Relaxed structures from a DFT study of Ge at the Σ13 (431)[-111] symmetric tilt grain boundary in bcc Mo

They can include metastable forms and reference structures, such as a clean host or a free molecule. Learned potentials proposed many of the starting structures, and made any amorphous part.

A periodic cell (GeMo159), relaxed in r2SCAN with the first 24 atoms held:
160
Lattice="10.9146 0 0 -4.5478 9.2756 0 0 0 25.2111" pbc="T T T"
Mo 1.447 1.663 0.618
Mo 4.175 1.663 0.618
Mo 6.904 1.663 0.618
Mo 9.633 1.663 0.618
Mo -2.049 4.208 0.898
Mo 0.68 4.208 0.898
Mo 3.409 4.208 0.898
Mo 6.138 4.208 0.898
Mo -2.865 6.838 1.715
Mo -0.137 6.838 1.715
Mo 2.592 6.838 1.715
Mo 5.321 6.838 1.715
Mo -0.591 2.2 23.496
Mo 2.138 2.2 23.496
Mo 4.866 2.2 23.496
Mo 7.595 2.2 23.496
Mo -4.323 8.845 24.313
Mo -1.594 8.845 24.313
Mo 1.135 8.845 24.313
Mo 3.864 8.845 24.313
Mo -0.827 6.301 24.593
Mo 1.902 6.301 24.593
Mo 4.63 6.301 24.593
Mo 7.359 6.301 24.593
Mo -3.898 9.245 2.337
Mo -1.165 9.243 2.335
Mo 1.559 9.245 2.332
Mo 4.288 9.24 2.328
Mo -0.268 2.516 2.946
Mo 2.462 2.516 2.944
Mo 5.19 2.516 2.945
Mo 7.919 2.517 2.947
Mo -1.125 4.976 3.458
Mo 1.604 4.976 3.461
Mo 4.329 4.974 3.462
Mo 7.06 4.976 3.458
Mo -2.058 7.478 4.161
Mo 0.674 7.475 4.165
Mo 3.404 7.484 4.16
Mo 6.13 7.478 4.165
Mo 1.577 0.707 4.778
Mo 4.293 0.711 4.792
Mo 7.034 0.707 4.777
Mo 9.762 0.709 4.776
Mo 0.655 3.209 5.372
Mo 3.385 3.209 5.376
Mo 6.109 3.209 5.38
Mo 8.838 3.209 5.377
Mo -0.232 5.703 5.97
Mo 2.501 5.692 5.976
Mo 5.228 5.694 5.972
Mo 7.967 5.688 5.98
Mo -3.893 8.2 6.633
Mo -1.159 8.203 6.635
Mo 1.569 8.203 6.638
Mo 4.293 8.202 6.637
Mo -0.235 1.41 7.204
Mo 5.235 1.417 7.231
Mo 7.953 1.413 7.226
Mo 2.48 1.427 7.267
Mo -1.127 3.902 7.845
Mo 1.59 3.948 7.811
Mo 4.315 3.918 7.837
Mo 7.035 3.924 7.832
Mo -2.061 6.427 8.448
Mo 0.671 6.431 8.447
Mo 6.126 6.417 8.449
Mo 3.411 6.435 8.454
Mo -2.975 8.883 9.143
Mo -0.25 8.924 9.146
Mo 2.47 8.922 9.152
Mo 5.217 8.945 9.167
Mo 8.862 2.101 9.649
Ge 0.678 2.092 9.661
Mo 3.438 2.104 9.668
Mo 6.156 2.105 9.66
Mo 5.247 4.649 10.283
Mo -0.215 4.685 10.262
Mo 2.509 4.653 10.273
Mo 7.97 4.652 10.276
Mo 4.201 7.038 10.899
Mo 6.946 7.042 10.898
Mo -1.242 7.056 10.9
Mo 1.486 7.067 10.898
Mo 2.464 0.402 11.644
Mo 5.217 0.407 11.697
Mo 7.932 0.41 11.709
Mo 10.657 0.376 11.708
Mo -0.951 2.934 11.938
Mo 1.754 2.952 11.995
Mo 4.462 2.955 11.995
Mo 7.19 2.955 11.985
Mo -3.269 7.605 13.222
Mo -0.548 7.632 13.221
Mo 2.185 7.612 13.226
Mo 4.913 7.607 13.225
Mo 0.224 5.068 13.487
Mo 2.956 5.058 13.497
Mo 5.685 5.062 13.499
Mo 8.427 5.05 13.483
Mo 1.051 2.443 14.315
Mo 3.771 2.439 14.328
Mo 6.505 2.436 14.321
Mo 9.238 2.439 14.292
Mo 2.068 0.033 14.931
Mo 4.802 0.035 14.945
Mo 7.529 0.031 14.936
Mo 10.256 0.035 14.929
Mo -1.557 6.754 15.542
Mo 1.168 6.755 15.541
Mo 3.898 6.757 15.547
Mo 6.631 6.754 15.541
Mo -0.701 4.296 16.049
Mo 2.025 4.299 16.058
Mo 4.757 4.298 16.058
Mo 7.489 4.295 16.053
Mo 0.223 1.793 16.762
Mo 2.956 1.794 16.767
Mo 5.688 1.795 16.766
Mo 8.416 1.793 16.76
Mo -3.404 8.566 17.374
Mo -0.676 8.566 17.379
Mo 2.054 8.566 17.381
Mo 4.783 8.565 17.376
Mo -2.482 6.061 17.978
Mo 0.245 6.062 17.978
Mo 2.973 6.063 17.98
Mo 5.704 6.062 17.978
Mo -1.604 3.575 18.57
Mo 1.124 3.575 18.57
Mo 3.854 3.576 18.572
Mo 6.583 3.576 18.571
Mo 2.058 1.062 19.241
Mo 4.788 1.062 19.243
Mo 7.517 1.062 19.241
Mo 10.245 1.063 19.24
Mo -1.61 7.85 19.832
Mo 1.119 7.851 19.833
Mo 3.849 7.851 19.833
Mo 6.576 7.85 19.832
Mo -0.688 5.348 20.434
Mo 2.04 5.348 20.434
Mo 4.769 5.347 20.434
Mo 7.498 5.347 20.434
Mo 0.226 2.844 21.05
Mo 5.684 2.844 21.05
Mo 2.955 2.844 21.05
Mo 8.413 2.844 21.05
Mo 1.156 0.34 21.754
Mo 3.884 0.34 21.755
Mo 6.613 0.34 21.755
Mo 9.342 0.34 21.755
Mo -2.536 7.157 22.267
Mo 0.192 7.157 22.267
Mo 2.921 7.157 22.266
Mo 5.65 7.157 22.267
Mo -1.617 4.606 22.881
Mo 1.112 4.606 22.88
Mo 3.84 4.607 22.88
Mo 6.569 4.606 22.881

A slab (GeMo159), relaxed in r2SCAN with the first 24 atoms held:
160
Lattice="10.9146 0 0 -4.5478 9.2756 0 0 0 36.94" pbc="T T F"
Mo -0.585 2.224 16.757
Mo 2.144 2.224 16.757
Mo 4.873 2.224 16.757
Mo 7.601 2.224 16.757
Mo -4.319 8.871 17.565
Mo -1.59 8.871 17.565
Mo 1.139 8.871 17.565
Mo 3.868 8.871 17.565
Mo -0.819 6.332 17.856
Mo 1.911 6.332 17.856
Mo 4.639 6.332 17.856
Mo 7.368 6.332 17.856
Mo 1.452 1.682 19.084
Mo 4.18 1.682 19.084
Mo 6.909 1.682 19.084
Mo 9.638 1.682 19.084
Mo -2.052 4.222 19.363
Mo 0.677 4.222 19.363
Mo 3.405 4.222 19.363
Mo 6.134 4.222 19.363
Mo -2.862 6.845 20.187
Mo -0.134 6.845 20.187
Mo 2.595 6.845 20.187
Mo 5.324 6.845 20.187
Mo -3.42 7.451 6.494
Mo -0.691 7.451 6.494
Mo 2.037 7.451 6.494
Mo 4.766 7.451 6.494
Mo 0.181 5.031 7.017
Mo 2.91 5.031 7.017
Mo 5.639 5.031 7.017
Mo 8.367 5.031 7.017
Mo 1.143 2.529 7.618
Mo 3.872 2.529 7.618
Mo 6.6 2.529 7.618
Mo 9.329 2.529 7.618
Mo 2.035 0.054 8.109
Mo 4.764 0.054 8.109
Mo 7.492 0.054 8.109
Mo 10.221 0.054 8.109
Mo -1.565 6.816 8.769
Mo 1.163 6.816 8.769
Mo 3.892 6.816 8.769
Mo 6.621 6.816 8.769
Mo -0.678 4.313 9.372
Mo 2.05 4.313 9.372
Mo 4.779 4.313 9.372
Mo 7.508 4.313 9.372
Mo 0.265 1.814 9.998
Mo 2.994 1.814 9.998
Mo 5.722 1.814 9.998
Mo 8.451 1.814 9.998
Mo -3.393 8.611 10.602
Mo -0.665 8.611 10.602
Mo 2.064 8.611 10.602
Mo 4.793 8.611 10.602
Mo -2.491 6.099 11.256
Mo 0.238 6.099 11.256
Mo 2.966 6.099 11.256
Mo 5.695 6.099 11.256
Mo -1.596 3.589 11.849
Mo 1.132 3.589 11.849
Mo 3.861 3.589 11.849
Mo 6.59 3.589 11.849
Mo 2.064 1.085 12.498
Mo 4.793 1.085 12.498
Mo 7.522 1.085 12.498
Mo 10.25 1.085 12.498
Mo -1.613 7.888 13.09
Mo 1.116 7.888 13.09
Mo 3.845 7.887 13.09
Mo 6.574 7.888 13.09
Mo -0.673 5.381 13.701
Mo 2.055 5.381 13.7
Mo 4.784 5.381 13.7
Mo 7.513 5.381 13.7
Mo 0.237 2.875 14.312
Mo 2.966 2.875 14.312
Mo 5.695 2.875 14.311
Mo 8.423 2.875 14.312
Mo 1.164 0.37 15.007
Mo 3.893 0.37 15.008
Mo 6.622 0.369 15.008
Mo 9.35 0.37 15.008
Mo -2.529 7.183 15.521
Mo 0.2 7.183 15.521
Mo 2.929 7.183 15.522
Mo 5.657 7.183 15.521
Mo -1.609 4.632 16.149
Mo 1.12 4.633 16.149
Mo 3.849 4.632 16.149
Mo 6.577 4.632 16.148
Mo -3.889 9.253 20.788
Mo -1.165 9.256 20.797
Mo 1.566 9.255 20.793
Mo 4.296 9.256 20.799
Mo -0.264 2.532 21.414
Mo 2.464 2.531 21.417
Mo 5.192 2.531 21.416
Mo 7.919 2.532 21.415
Mo -1.118 4.989 21.931
Mo 1.612 4.99 21.932
Mo 4.339 4.992 21.933
Mo 7.068 4.989 21.934
Mo -2.046 7.495 22.63
Mo 0.683 7.494 22.63
Mo 3.409 7.491 22.627
Mo 6.143 7.493 22.628
Mo 1.584 0.726 23.244
Mo 4.319 0.724 23.239
Mo 7.043 0.726 23.238
Mo 9.77 0.719 23.228
Mo 0.649 3.232 23.85
Mo 3.38 3.23 23.848
Mo 6.105 3.23 23.848
Mo 8.838 3.227 23.849
Mo -0.223 5.702 24.442
Mo 2.506 5.704 24.449
Mo 5.233 5.702 24.445
Mo 7.962 5.7 24.443
Mo -3.882 8.203 25.094
Mo -1.153 8.203 25.088
Mo 1.577 8.202 25.09
Mo 4.31 8.215 25.089
Mo -0.229 1.442 25.688
Mo 2.498 1.437 25.673
Mo 5.22 1.444 25.692
Mo 7.956 1.441 25.681
Mo -1.136 3.955 26.336
Mo 1.602 3.955 26.328
Mo 4.321 3.955 26.335
Mo 7.052 3.955 26.336
Mo 0.7 6.431 26.945
Mo 3.439 6.436 26.942
Mo 6.159 6.434 26.947
Mo -2.015 6.42 26.955
Mo -2.958 8.916 27.565
Mo -0.24 8.927 27.559
Mo 2.493 8.931 27.564
Mo 5.22 8.936 27.575
Mo 0.663 2.141 28.099
Mo 3.382 2.156 28.181
Mo 6.148 2.16 28.174
Mo 8.857 2.154 28.162
Mo -0.209 4.62 28.835
Mo 2.497 4.697 28.818
Mo 5.2 4.665 28.832
Mo 7.929 4.668 28.835
Mo -1.144 7.141 29.328
Mo 7.025 7.148 29.313
Mo 1.576 7.153 29.312
Mo 4.323 7.169 29.331
Mo 2.481 0.334 29.893
Mo 5.179 0.367 29.909
Mo 7.885 0.39 29.932
Mo 10.68 0.424 29.914
Mo -1.197 2.802 30.416
Mo 4.251 2.783 30.412
Mo 7.013 2.785 30.446
Ge 1.518 2.827 30.552

A slab (GeMo160), relaxed in r2SCAN with the first 24 atoms held:
161
Lattice="10.9146 0 0 -4.5478 9.2756 0 0 0 36.94" pbc="T T F"
Mo -0.585 2.224 16.757
Mo 2.144 2.224 16.757
Mo 4.873 2.224 16.757
Mo 7.601 2.224 16.757
Mo -4.319 8.871 17.565
Mo -1.59 8.871 17.565
Mo 1.139 8.871 17.565
Mo 3.868 8.871 17.565
Mo -0.819 6.332 17.856
Mo 1.911 6.332 17.856
Mo 4.639 6.332 17.856
Mo 7.368 6.332 17.856
Mo 1.452 1.682 19.084
Mo 4.18 1.682 19.084
Mo 6.909 1.682 19.084
Mo 9.638 1.682 19.084
Mo -2.052 4.222 19.363
Mo 0.677 4.222 19.363
Mo 3.405 4.222 19.363
Mo 6.134 4.222 19.363
Mo -2.862 6.845 20.187
Mo -0.134 6.845 20.187
Mo 2.595 6.845 20.187
Mo 5.324 6.845 20.187
Mo -3.421 7.448 6.495
Mo -0.693 7.448 6.495
Mo 2.036 7.448 6.495
Mo 4.765 7.448 6.495
Mo 0.18 5.029 7.018
Mo 2.909 5.029 7.018
Mo 5.637 5.029 7.018
Mo 8.366 5.029 7.018
Mo 1.141 2.527 7.618
Mo 3.87 2.527 7.618
Mo 6.599 2.527 7.618
Mo 9.327 2.527 7.618
Mo 2.034 0.052 8.11
Mo 4.762 0.052 8.11
Mo 7.491 0.052 8.11
Mo 10.22 0.052 8.11
Mo -1.567 6.814 8.77
Mo 1.162 6.814 8.77
Mo 3.89 6.814 8.77
Mo 6.619 6.814 8.77
Mo -0.68 4.312 9.372
Mo 2.049 4.312 9.372
Mo 4.778 4.312 9.372
Mo 7.506 4.312 9.372
Mo 0.264 1.812 9.998
Mo 2.992 1.812 9.998
Mo 5.721 1.812 9.998
Mo 8.45 1.812 9.998
Mo -3.395 8.61 10.602
Mo -0.666 8.61 10.602
Mo 2.063 8.61 10.602
Mo 4.791 8.61 10.602
Mo -2.492 6.097 11.257
Mo 0.236 6.098 11.257
Mo 2.965 6.097 11.257
Mo 5.694 6.098 11.257
Mo -1.598 3.587 11.849
Mo 1.131 3.587 11.849
Mo 3.86 3.588 11.849
Mo 6.588 3.587 11.849
Mo 2.063 1.083 12.498
Mo 4.792 1.083 12.498
Mo 7.52 1.083 12.498
Mo 10.249 1.083 12.498
Mo -1.613 7.886 13.09
Mo 1.115 7.886 13.09
Mo 3.844 7.887 13.09
Mo 6.572 7.886 13.09
Mo -0.674 5.38 13.701
Mo 2.054 5.38 13.701
Mo 4.783 5.38 13.701
Mo 7.512 5.38 13.701
Mo 0.237 2.874 14.312
Mo 2.966 2.874 14.312
Mo 5.694 2.874 14.312
Mo 8.423 2.874 14.312
Mo 1.164 0.369 15.008
Mo 3.892 0.369 15.008
Mo 6.621 0.369 15.008
Mo 9.35 0.369 15.008
Mo -2.529 7.183 15.522
Mo 0.199 7.182 15.522
Mo 2.928 7.182 15.521
Mo 5.657 7.183 15.521
Mo -1.609 4.632 16.149
Mo 1.12 4.631 16.149
Mo 3.849 4.632 16.148
Mo 6.577 4.632 16.149
Mo -3.889 9.256 20.793
Mo -1.161 9.255 20.794
Mo 1.566 9.256 20.795
Mo 4.296 9.255 20.793
Mo -0.263 2.531 21.416
Mo 2.468 2.531 21.415
Mo 5.194 2.533 21.416
Mo 7.922 2.532 21.414
Mo -1.117 4.991 21.931
Mo 1.612 4.992 21.932
Mo 4.341 4.992 21.93
Mo 7.069 4.991 21.928
Mo -2.044 7.498 22.631
Mo 0.684 7.497 22.63
Mo 3.411 7.497 22.63
Mo 6.14 7.497 22.629
Mo 1.591 0.726 23.24
Mo 4.319 0.725 23.241
Mo 7.047 0.726 23.236
Mo 9.774 0.728 23.239
Mo 0.66 3.232 23.843
Mo 3.384 3.231 23.846
Mo 8.838 3.236 23.846
Mo 6.108 3.232 23.851
Mo -0.219 5.708 24.438
Mo 2.512 5.705 24.445
Mo 5.235 5.707 24.442
Mo 7.962 5.711 24.437
Mo -3.88 8.211 25.091
Mo -1.151 8.21 25.096
Mo 1.576 8.21 25.101
Mo 4.309 8.211 25.093
Mo -0.221 1.441 25.686
Mo 2.505 1.443 25.687
Mo 5.228 1.446 25.684
Mo 7.955 1.438 25.692
Mo -1.143 3.944 26.303
Mo 1.603 3.955 26.328
Mo 4.319 3.96 26.347
Mo 7.044 3.959 26.335
Mo -2.026 6.443 26.936
Mo 0.711 6.438 26.934
Mo 3.434 6.448 26.95
Mo 6.162 6.443 26.939
Mo -2.951 8.924 27.582
Mo -0.226 8.926 27.588
Mo 5.23 8.942 27.578
Mo 2.504 8.95 27.564
Mo 0.699 2.152 28.168
Mo 3.424 2.154 28.172
Mo 6.153 2.158 28.175
Mo 8.871 2.155 28.159
Mo -0.301 4.634 28.703
Mo 5.189 4.677 28.831
Mo 7.91 4.67 28.798
Mo 2.49 4.681 28.871
Mo 7.054 7.144 29.316
Mo 4.317 7.166 29.33
Mo -1.127 7.119 29.396
Mo 1.595 7.149 29.386
Mo 2.468 0.334 29.935
Mo 5.166 0.379 29.931
Mo 7.922 0.395 29.924
Mo 10.64 0.431 29.94
Mo 7.062 2.819 30.435
Mo 1.599 2.828 30.472
Mo 4.276 2.792 30.454
Mo -1.145 2.888 30.468
Ge 0.687 5.278 31.002

A slab (GeMo159), relaxed in r2SCAN with the first 24 atoms held:
160
Lattice="10.9146 0 0 -4.5478 9.2756 0 0 0 36.94" pbc="T T F"
Mo -0.585 2.224 16.757
Mo 2.144 2.224 16.757
Mo 4.873 2.224 16.757
Mo 7.601 2.224 16.757
Mo -4.319 8.871 17.565
Mo -1.59 8.871 17.565
Mo 1.139 8.871 17.565
Mo 3.868 8.871 17.565
Mo -0.819 6.332 17.856
Mo 1.911 6.332 17.856
Mo 4.639 6.332 17.856
Mo 7.368 6.332 17.856
Mo 1.452 1.682 19.084
Mo 4.18 1.682 19.084
Mo 6.909 1.682 19.084
Mo 9.638 1.682 19.084
Mo -2.052 4.222 19.363
Mo 0.677 4.222 19.363
Mo 3.405 4.222 19.363
Mo 6.134 4.222 19.363
Mo -2.862 6.845 20.187
Mo -0.134 6.845 20.187
Mo 2.595 6.845 20.187
Mo 5.324 6.845 20.187
Mo -3.421 7.449 6.495
Mo -0.692 7.45 6.495
Mo 2.036 7.45 6.495
Mo 4.765 7.45 6.495
Mo 0.18 5.03 7.017
Mo 2.909 5.03 7.018
Mo 5.638 5.03 7.017
Mo 8.366 5.03 7.018
Mo 1.142 2.528 7.618
Mo 3.871 2.528 7.618
Mo 6.599 2.528 7.618
Mo 9.328 2.528 7.618
Mo 2.034 0.053 8.11
Mo 4.763 0.053 8.11
Mo 7.491 0.053 8.11
Mo 10.22 0.053 8.11
Mo -1.566 6.815 8.769
Mo 1.162 6.815 8.77
Mo 3.891 6.815 8.769
Mo 6.619 6.815 8.769
Mo -0.679 4.312 9.372
Mo 2.049 4.312 9.372
Mo 4.778 4.312 9.372
Mo 7.507 4.312 9.372
Mo 0.264 1.813 9.998
Mo 2.993 1.813 9.998
Mo 5.721 1.813 9.998
Mo 8.45 1.813 9.998
Mo -3.394 8.611 10.602
Mo -0.666 8.611 10.602
Mo 2.063 8.611 10.602
Mo 4.792 8.611 10.602
Mo -2.492 6.098 11.256
Mo 0.237 6.098 11.257
Mo 2.966 6.098 11.257
Mo 5.694 6.098 11.256
Mo -1.597 3.588 11.849
Mo 1.132 3.588 11.85
Mo 3.86 3.588 11.849
Mo 6.589 3.588 11.849
Mo 2.063 1.084 12.498
Mo 4.792 1.084 12.498
Mo 7.521 1.084 12.499
Mo 10.25 1.084 12.498
Mo -1.613 7.887 13.09
Mo 1.116 7.887 13.09
Mo 3.844 7.887 13.09
Mo 6.573 7.887 13.09
Mo -0.674 5.38 13.701
Mo 2.055 5.38 13.701
Mo 4.783 5.38 13.701
Mo 7.512 5.38 13.701
Mo 0.237 2.875 14.312
Mo 2.965 2.874 14.312
Mo 5.694 2.875 14.312
Mo 8.423 2.874 14.312
Mo 1.164 0.37 15.007
Mo 3.893 0.369 15.007
Mo 6.621 0.37 15.008
Mo 9.35 0.369 15.007
Mo -2.529 7.183 15.521
Mo 0.2 7.183 15.521
Mo 2.928 7.183 15.521
Mo 5.657 7.183 15.522
Mo -1.61 4.633 16.149
Mo 1.12 4.632 16.149
Mo 6.577 4.63 16.148
Mo 3.849 4.633 16.151
Mo -3.89 9.255 20.79
Mo -1.161 9.253 20.793
Mo 1.567 9.255 20.79
Mo 4.295 9.255 20.791
Mo -0.264 2.532 21.415
Mo 2.465 2.531 21.416
Mo 5.195 2.533 21.417
Mo 7.923 2.531 21.419
Mo -1.115 4.992 21.931
Mo 1.614 4.992 21.931
Mo 4.34 4.99 21.931
Mo 7.073 4.991 21.928
Mo -2.049 7.499 22.634
Mo 0.69 7.495 22.63
Mo 3.412 7.499 22.628
Mo 6.139 7.492 22.622
Mo 1.59 0.727 23.238
Mo 4.323 0.726 23.237
Mo 7.051 0.727 23.237
Mo 9.781 0.724 23.241
Mo 0.653 3.235 23.847
Mo 3.382 3.233 23.85
Mo 6.107 3.236 23.853
Mo 8.838 3.235 23.85
Mo -0.218 5.706 24.437
Mo 2.517 5.701 24.448
Mo 5.245 5.715 24.439
Mo 7.967 5.706 24.443
Mo -3.876 8.214 25.101
Mo -1.146 8.207 25.077
Mo 1.578 8.213 25.097
Mo 4.31 8.21 25.093
Mo -0.231 1.446 25.675
Mo 2.503 1.448 25.666
Mo 5.232 1.447 25.678
Mo 7.96 1.45 25.681
Mo -1.126 3.954 26.341
Mo 1.6 3.963 26.332
Mo 7.054 3.962 26.344
Mo 4.332 3.956 26.351
Mo -2.011 6.43 26.94
Mo 0.712 6.437 26.938
Mo 3.449 6.434 26.945
Mo 6.164 6.436 26.95
Mo -2.966 8.925 27.517
Mo -0.254 8.943 27.564
Mo 2.502 8.937 27.564
Mo 5.22 8.946 27.573
Mo 0.716 2.141 28.159
Mo 6.157 2.148 28.171
Mo 3.42 2.158 28.152
Mo 8.883 2.17 28.173
Mo -0.236 4.665 28.829
Mo 2.47 4.678 28.841
Mo 7.933 4.688 28.828
Mo 5.212 4.682 28.859
Mo -1.131 7.147 29.292
Mo 1.598 7.153 29.321
Mo 4.323 7.167 29.32
Mo 7.065 7.181 29.326
Mo 5.195 0.33 29.884
Mo 7.92 0.382 29.941
Mo 10.644 0.432 29.907
Ge 2.462 0.279 30.133
Mo 4.238 2.729 30.416
Mo -1.166 2.827 30.45
Mo 1.53 2.81 30.419
Mo 7.018 2.774 30.433
